Relaxed surfaces of Ir2Y4ReCaAlH24 (P3m1)

Miller indices refer to the conventional cell with roughly a = 4.9 Å, c = 16.1 Å. A slab's termination, or an adsorbate's site, needn't be the most stable one. Unless it was free, the lattice is the bulk crystal's, which may come from another functional.

A (11-20) slab (5 Al, 5 Ca, 120 H, 10 Ir, 5 Re and 20 Y atoms), relaxed in r2SCAN:
165
Lattice="8.4832 0 0 0 16.1107 0 0 0 27.5747" pbc="T T F"
H 7.776 7.355 7.5
H 0.737 5.294 7.741
H 6.552 9.361 7.671
H 0.531 11.229 7.696
H 2.036 13.445 7.695
H 3.531 15.248 7.805
H 4.752 1.047 7.884
H 2.187 3.253 7.877
Al 1.529 12.18 8.641
Ca 1.541 7.362 8.703
H 5.812 7.357 8.671
Ir 7.202 8.279 8.764
H 0.082 9.228 8.75
Y 7.248 5.325 8.95
H 0.049 13.169 8.891
H 5.509 15.283 8.902
H 8.425 3.314 8.982
H 2.879 5.283 8.961
H 2.882 11.28 9.027
Ir 4.118 0.043 9.054
H 2.679 0.923 9.055
Re 1.405 4.317 9.07
Y 3.917 2.855 9.198
Y 7.341 11.152 9.167
Y 1.535 15.029 9.166
H 7.868 7.288 9.934
H 6.284 3.258 10.02
H 4.967 5.349 10.03
H 6.551 9.232 9.958
H 2.142 9.301 10.032
H 5.235 11.163 9.995
H 0.81 11.261 10.037
H 2.071 13.169 10.046
H 3.546 7.411 10.063
H 6.368 13.201 10.13
H 0.621 0.938 10.166
H 0.706 5.443 10.211
H 3.553 15.05 10.178
H 7.777 15.133 10.179
H 4.847 0.969 10.251
H 2.023 3.228 10.306
H 1.452 7.401 11.229
Ca 5.67 7.595 11.249
Ir 2.808 8.368 11.217
H 4.099 9.407 11.211
H 7.086 0.945 11.343
Y 8.463 2.978 11.343
Re 5.644 4.327 11.292
H 7.09 5.319 11.272
Y 2.681 11.323 11.253
Al 5.655 12.168 11.299
H 4.214 13.055 11.252
Y 5.633 15.149 11.328
H 4.195 3.321 11.41
Y 2.792 5.376 11.364
H 7.165 11.294 11.375
H 1.331 15.152 11.421
Ir 8.437 16.1 11.364
H 2.088 9.356 12.327
H 0.613 0.963 12.542
H 4.979 5.358 12.545
H 3.506 7.478 12.454
H 0.795 11.246 12.526
H 6.284 13.196 12.527
H 4.897 0.973 12.615
H 2.115 3.258 12.58
H 6.331 3.301 12.559
H 0.675 5.357 12.567
H 7.743 7.399 12.596
H 5.084 11.193 12.561
H 2.087 13.232 12.582
H 3.545 15.148 12.615
H 7.755 15.165 12.557
H 6.373 9.341 12.656
Ir 4.217 0.007 13.787
H 2.846 0.963 13.787
Y 4.207 2.968 13.787
H 8.437 3.303 13.787
Re 1.397 4.323 13.787
H 2.844 5.324 13.787
Y 7.051 5.337 13.787
H 5.683 7.387 13.787
Ca 1.43 7.65 13.787
Ir 7.046 8.347 13.787
H 8.341 9.38 13.787
H 2.864 11.271 13.787
Y 6.996 11.331 13.787
Al 1.445 12.193 13.787
H 0.009 13.146 13.787
Y 1.399 15.151 13.787
H 5.579 15.174 13.787
H 6.373 9.341 14.918
H 0.613 0.963 15.032
H 4.897 0.973 14.96
H 2.115 3.258 14.994
H 6.331 3.301 15.016
H 0.675 5.357 15.007
H 4.979 5.358 15.029
H 7.743 7.399 14.979
H 0.795 11.246 15.048
H 5.084 11.193 15.013
H 2.087 13.232 14.993
H 6.284 13.196 15.048
H 3.545 15.148 14.959
H 7.755 15.165 15.018
H 3.506 7.478 15.121
H 2.088 9.356 15.248
H 7.086 0.945 16.232
Y 8.463 2.978 16.232
H 4.195 3.321 16.165
Y 2.792 5.376 16.21
H 7.165 11.294 16.2
Y 5.633 15.149 16.247
H 1.331 15.152 16.154
Ir 8.437 16.1 16.21
Re 5.644 4.327 16.283
H 7.09 5.319 16.302
H 1.452 7.401 16.346
Ca 5.67 7.595 16.326
Y 2.681 11.323 16.322
Al 5.655 12.168 16.275
H 4.214 13.055 16.323
Ir 2.808 8.368 16.358
H 4.099 9.407 16.364
H 4.847 0.969 17.324
H 2.023 3.228 17.268
H 0.621 0.938 17.409
H 0.706 5.443 17.364
H 6.368 13.201 17.445
H 3.553 15.05 17.397
H 7.777 15.133 17.395
H 4.967 5.349 17.544
H 3.546 7.411 17.511
H 2.142 9.301 17.543
H 0.81 11.261 17.537
H 2.071 13.169 17.528
H 6.284 3.258 17.554
H 7.868 7.288 17.64
H 6.551 9.232 17.616
H 5.235 11.163 17.58
Y 3.917 2.855 18.377
Y 7.341 11.152 18.407
Y 1.535 15.029 18.408
Ir 4.118 0.043 18.521
H 2.679 0.923 18.519
Re 1.405 4.317 18.505
H 2.882 11.28 18.547
H 8.425 3.314 18.593
H 2.879 5.283 18.614
Y 7.248 5.325 18.625
H 0.049 13.169 18.684
H 5.509 15.283 18.673
Ir 7.202 8.279 18.811
H 0.082 9.228 18.824
Ca 1.541 7.362 18.872
H 5.812 7.357 18.904
Al 1.529 12.18 18.933
H 4.752 1.047 19.691
H 2.187 3.253 19.698
H 0.737 5.294 19.834
H 3.531 15.248 19.77
H 6.552 9.361 19.904
H 0.531 11.229 19.879
H 2.036 13.445 19.879
H 7.776 7.355 20.075

A (11-20) slab (5 Al, 5 Ca, 120 H, 10 Ir, 5 Re and 20 Y atoms), relaxed in r2SCAN with the first 66 atoms held:
165
Lattice="8.4832 0 0 0 16.1107 0 0 0 26.4156" pbc="T T F"
Ir 0 0 11.419
H 7.119 0.959 11.419
Y 0 2.95 11.419
H 4.227 3.236 11.419
Re 5.655 4.276 11.419
Y 2.828 5.302 11.419
H 7.087 5.292 11.419
H 1.461 7.37 11.419
Ca 5.655 7.57 11.419
Ir 2.828 8.336 11.419
H 4.131 9.349 11.419
Y 2.828 11.32 11.419
H 7.068 11.262 11.419
Al 5.655 12.213 11.419
H 4.266 13.216 11.419
H 1.359 15.155 11.419
Y 5.655 15.162 11.419
H 2.176 9.349 12.548
H 0.682 0.959 12.6
H 2.128 3.236 12.631
H 0.698 5.292 12.628
H 3.511 7.37 12.603
H 0.707 11.262 12.644
H 4.949 11.262 12.643
H 6.35 13.216 12.622
H 7.804 15.155 12.596
H 4.924 0.959 12.686
H 6.37 3.236 12.656
H 4.94 5.292 12.659
H 7.753 7.37 12.684
H 6.418 9.349 12.739
H 2.108 13.216 12.665
H 3.562 15.155 12.691
Ir 4.242 0 13.868
H 2.877 0.959 13.868
Y 4.242 2.95 13.868
H 8.469 3.236 13.868
Re 1.414 4.276 13.868
H 2.845 5.292 13.868
Y 7.069 5.302 13.868
H 5.703 7.37 13.868
Ca 1.414 7.57 13.868
Ir 7.069 8.336 13.868
H 8.373 9.349 13.868
H 2.827 11.262 13.868
Y 7.069 11.32 13.868
Al 1.414 12.213 13.868
H 0.025 13.216 13.868
Y 1.414 15.162 13.868
H 5.6 15.155 13.868
H 4.924 0.959 15.049
H 6.418 9.349 14.997
H 3.562 15.155 15.045
H 0.682 0.959 15.135
H 2.128 3.236 15.105
H 6.37 3.236 15.08
H 0.698 5.292 15.107
H 4.94 5.292 15.077
H 3.511 7.37 15.133
H 7.753 7.37 15.051
H 0.707 11.262 15.092
H 4.949 11.262 15.093
H 2.108 13.216 15.071
H 6.35 13.216 15.114
H 7.804 15.155 15.14
H 2.176 9.349 15.188
H 3.053 8.308 6.981
H 0.265 15.708 7.15
H 6.087 12.289 7.35
H 3.557 8.279 7.534
H 7.603 7.42 7.563
H 0.605 5.276 7.716
H 8.23 15.868 7.67
H 4.912 0.915 7.845
H 6.413 9.442 7.813
H 2.084 13.384 7.83
H 2.702 4.221 7.871
H 5.004 4.839 7.895
H 0.522 11.23 7.852
H 5.991 12.835 7.86
H 3.572 15.236 7.88
H 6.473 3.258 8.072
Y 6.848 5.294 8.75
H 5.669 7.44 8.798
Ca 1.383 7.49 8.84
H 8.454 9.262 8.828
Al 1.534 12.157 8.825
Ir 7.079 8.323 8.864
H 2.85 1.072 9.006
Y 4.472 2.983 8.977
Re 1.401 4.331 8.97
H 0.087 13.19 9.03
H 5.549 15.214 9.003
Ir 4.215 0.073 9.081
H 2.553 5.527 9.166
H 2.869 11.216 9.179
Y 1.641 15.034 9.218
Y 7.307 11.187 9.25
H 8.315 3.763 9.377
H 7.726 7.232 9.954
H 2.184 3.258 10.112
H 0.882 5.475 10.074
H 6.481 9.262 10.1
H 0.668 0.958 10.215
H 4.991 1.017 10.224
H 4.92 5.297 10.192
H 3.501 7.381 10.213
H 5.026 11.234 10.181
H 0.781 11.266 10.191
H 2.145 13.168 10.179
H 6.386 13.189 10.216
H 7.815 15.152 10.238
H 6.4 3.213 10.26
H 2.152 9.313 10.271
H 3.578 15.237 10.32
H 4.176 3.277 16.21
H 7.194 11.323 16.196
H 1.374 15.12 16.213
Y 0.016 2.988 16.335
Re 5.643 4.27 16.33
Y 2.81 5.338 16.339
H 7.089 5.252 16.324
H 1.477 7.392 16.345
Ir 2.847 8.341 16.333
H 4.164 9.345 16.304
Y 2.824 11.251 16.274
Al 5.694 12.184 16.33
Y 5.615 15.173 16.314
Ir 0.014 16.095 16.309
H 7.157 0.95 16.352
Ca 5.749 7.621 16.447
H 4.29 13.117 16.415
H 0.661 5.261 17.345
H 0.755 0.925 17.49
H 3.55 7.406 17.526
H 2.174 9.306 17.487
H 7.562 9.252 17.478
H 6.429 13.169 17.549
H 7.789 15.163 17.5
H 6.295 3.197 17.588
H 4.966 5.325 17.575
H 5.342 11.085 17.584
H 7.781 7.094 17.678
H 0.99 11.212 17.683
H 3.728 14.787 17.708
H 5.106 0.747 17.754
H 2.334 12.991 17.945
Y 3.548 2.566 18.269
H 3.172 11.035 18.386
Y 7.444 11.256 18.416
Y 1.523 14.876 18.433
Re 1.395 4.286 18.599
H 8.463 3.205 18.688
Y 7.222 5.184 18.665
H 2.724 5.445 18.748
Ca 1.434 7.481 18.793
Ir 7.297 8.236 18.776
H 0.113 13.129 18.793
Ir 4.039 16.055 18.769
Al 1.847 11.783 19.097
H 6.862 9.506 19.817
H 4.385 1.101 19.92
H 2.219 3.31 19.854
H 6.994 7.138 20.024
H 3.12 15.34 19.973

A (10-10) slab (3 Al, 3 Ca, 72 H, 6 Ir, 3 Re and 12 Y atoms), relaxed in r2SCAN with the first 40 atoms held:
99
Lattice="4.8978 0 0 0 16.1107 0 0 0 29.2785" pbc="T T F"
H 0 9.349 11.892
H 1.184 7.37 12.512
H 3.714 7.37 12.512
H 1.272 15.155 12.461
H 3.626 15.155 12.461
H 2.449 0.959 13.145
Y 0 5.302 13.195
H 2.449 5.292 13.178
Ir 0 8.336 13.195
Y 0 11.32 13.195
H 2.449 11.262 13.196
H 1.129 9.349 13.847
H 3.769 9.349 13.847
H 1.212 3.236 13.895
H 3.686 3.236 13.895
H 1.246 13.216 13.914
H 3.652 13.216 13.914
Re 2.449 4.276 14.609
H 0 7.37 14.562
Ca 2.449 7.57 14.609
Al 2.449 12.213 14.609
Y 2.449 15.162 14.609
H 0 15.155 14.664
H 1.181 0.959 15.341
H 3.716 0.959 15.341
H 1.209 5.292 15.325
H 3.688 5.292 15.325
H 1.225 11.262 15.315
H 3.673 11.262 15.315
Ir 0 0 16.023
Y 0 2.95 16.023
H 2.449 3.236 16.037
H 2.449 13.216 15.998
H 2.449 9.349 16.133
H 1.177 15.155 16.702
H 3.721 15.155 16.702
H 1.265 7.37 16.753
H 3.632 7.37 16.753
H 0 0.959 17.387
H 0 5.292 17.419
H 2.449 9.212 7.393
H 1.324 7.239 8.026
H 3.574 7.239 8.026
H 0 11.339 8.61
Ir 2.449 8.213 8.742
H 0 5.248 8.853
Y 2.449 5.221 9.041
Y 2.449 10.996 8.989
H 1.248 9.206 9.366
H 3.65 9.206 9.366
H 1.175 13.337 9.49
H 3.723 13.337 9.49
H 1.273 3.29 9.693
H 3.625 3.29 9.693
H 2.449 7.268 10.117
Al 0 12.246 10.1
Ca 0 7.509 10.342
H 2.449 15.188 10.349
Re 0 4.33 10.372
H 1.227 11.234 10.721
H 3.67 11.234 10.721
Y 0 15.092 10.654
H 1.244 5.372 11.048
H 3.654 5.372 11.048
H 1.266 0.981 11.098
H 3.632 0.981 11.098
H 0 13.13 11.587
Ir 2.449 0.01 11.748
Y 2.449 3.037 11.844
H 0 3.289 11.795
Y 2.449 5.308 17.489
Ir 2.449 8.321 17.466
H 0 11.29 17.528
Y 2.449 11.423 17.676
H 1.235 3.238 18.075
H 3.663 3.238 18.075
H 1.301 9.316 18.099
H 3.597 9.316 18.099
H 1.189 13.173 18.237
H 3.708 13.173 18.237
Re 0 4.273 18.801
H 2.449 7.401 18.877
Ca 0 7.466 18.886
H 2.449 15.149 18.882
Y 0 15.106 19.014
Al 0 12.16 19.084
H 1.212 1.018 19.421
H 3.686 1.018 19.421
H 1.317 11.185 19.48
H 3.58 11.185 19.48
H 1.238 5.276 19.566
H 3.66 5.276 19.566
Y 2.449 2.86 20.023
Ir 2.449 0.122 20.134
H 0 3.267 20.273
H 0 13.328 20.268
H 1.344 15.322 20.944
H 3.553 15.322 20.944
H 2.449 1.118 21.499

A (0001) slab (1 Al, 1 Ca, 24 H, 2 Ir, 1 Re and 4 Y atoms), relaxed in r2SCAN with the first 12 atoms held:
33
Lattice="4.8978 0 0 -2.4489 4.2416 0 0 0 29.3422" pbc="T T F"
Al 2.449 1.414 12.493
H 2.449 0.025 13.496
H 1.246 2.108 13.496
H 3.652 2.108 13.496
H 0 1.359 15.435
Y 2.449 1.414 15.441
H -1.272 3.562 15.435
H 1.272 3.562 15.435
Ir 0 0 16.391
H 1.181 0.682 17.349
H 3.716 0.682 17.349
H 2.449 2.877 17.349
H 0 1.505 7.545
H -1.145 3.489 7.545
H 1.145 3.489 7.545
Ca 2.449 1.414 7.806
Ir 0 2.828 8.55
H -1.159 2.159 9.548
H 1.159 2.159 9.548
H 0 4.166 9.548
Y 0 2.828 11.401
H 1.228 0.709 11.536
H 3.669 0.709 11.536
H 2.449 2.823 11.536
Y 0 0 19.233
H 2.449 0.001 19.642
H 1.225 2.12 19.642
H 3.673 2.12 19.642
Re 2.449 1.414 20.718
Y 0 2.828 21.546
H 1.218 0.703 21.755
H 3.68 0.703 21.755
H 2.449 2.835 21.755

A (10-11) slab (3 Al, 3 Ca, 72 H, 6 Ir, 3 Re and 12 Y atoms), relaxed in r2SCAN with the first 33 atoms held:
99
Lattice="4.8978 0 0 2.4489 16.6597 0 0 0 27.3018" pbc="T T F"
H 1.265 4.782 11.848
H 3.632 4.782 11.848
H 2.449 6.853 11.752
H 4.898 12.842 11.809
Y 2.449 12.862 11.758
Y 2.449 2.607 11.982
H 4.898 2.603 11.963
H 1.237 0.431 12.133
H 3.661 0.431 12.133
H 2.449 10.627 12.606
Ir 2.449 5.541 12.754
H 3.716 14.521 12.951
H 6.079 14.521 12.951
Re 4.898 1.255 13.088
Ir 4.898 13.42 13.367
Y 2.449 8.427 13.514
H 4.898 8.371 13.5
H 1.32 6.355 13.643
H 3.578 6.355 13.643
H 2.449 4.26 13.83
H 3.721 12.323 13.78
H 6.075 12.323 13.78
Ca 4.898 4.441 13.927
H 1.24 2.056 14.039
H 3.658 2.056 14.039
Y 4.898 16.272 14.118
H 2.449 16.545 14.204
H 3.695 10.078 14.693
H 6.101 10.078 14.693
H 4.898 14 14.93
Al 4.898 8.931 15.109
H 1.224 7.832 15.55
H 3.674 7.832 15.55
H 4.898 7.717 7.357
H 1.129 5.688 7.474
H 3.769 5.688 7.474
H 2.449 3.574 7.819
Y 4.898 3.5 7.942
H 3.557 14.073 7.866
H 6.239 14.073 7.866
H 1.179 1.469 8.117
H 3.718 1.469 8.117
H 4.898 10.887 8.273
Ir 4.898 6.44 8.416
H 2.449 15.751 8.485
Re 2.449 2.293 9.046
Ir 2.449 14.233 9.084
Y 4.898 12.789 9.216
H 1.203 7.26 9.254
H 3.695 7.26 9.254
H 2.449 9.545 9.283
H 2.449 12.577 9.296
Y 4.898 9.088 9.409
H 4.898 5.172 9.519
Ca 2.449 5.405 9.761
H 1.192 3.128 9.947
H 3.705 3.128 9.947
Y 4.898 0.688 10.067
H 2.449 0.887 10.108
H 3.626 14.62 10.22
H 6.17 14.62 10.22
H 3.66 11.271 10.544
H 6.136 11.271 10.544
Al 2.449 10.049 10.935
H 3.69 8.954 11.271
H 6.105 8.954 11.271
H 2.449 11.73 15.895
H 1.201 3.67 16.037
H 3.697 3.67 16.037
H 4.898 5.673 16.001
Y 4.898 11.751 16.044
Y 4.898 1.53 16.095
H 2.449 1.575 16.059
H 3.663 16.018 16.127
H 6.133 16.018 16.127
H 4.898 9.553 16.704
H 3.677 13.546 16.894
H 6.119 13.546 16.894
Ir 4.898 4.358 16.991
Re 2.449 0.164 17.097
Ir 2.449 12.497 17.369
H 2.449 7.263 17.535
Y 4.898 7.384 17.797
H 1.131 5.144 17.894
H 3.767 5.144 17.894
Y 2.449 15.225 17.919
H 3.562 11.433 17.952
H 6.234 11.433 17.952
H 1.204 0.908 18.107
H 3.694 0.908 18.107
H 4.898 3.084 18.093
Ca 2.449 3.157 18.076
H 4.898 15.454 18.233
H 3.697 8.946 18.743
H 6.098 8.946 18.743
H 2.449 13.146 18.921
Al 2.449 7.888 19.082
H 1.214 6.832 19.557
H 3.684 6.832 19.557
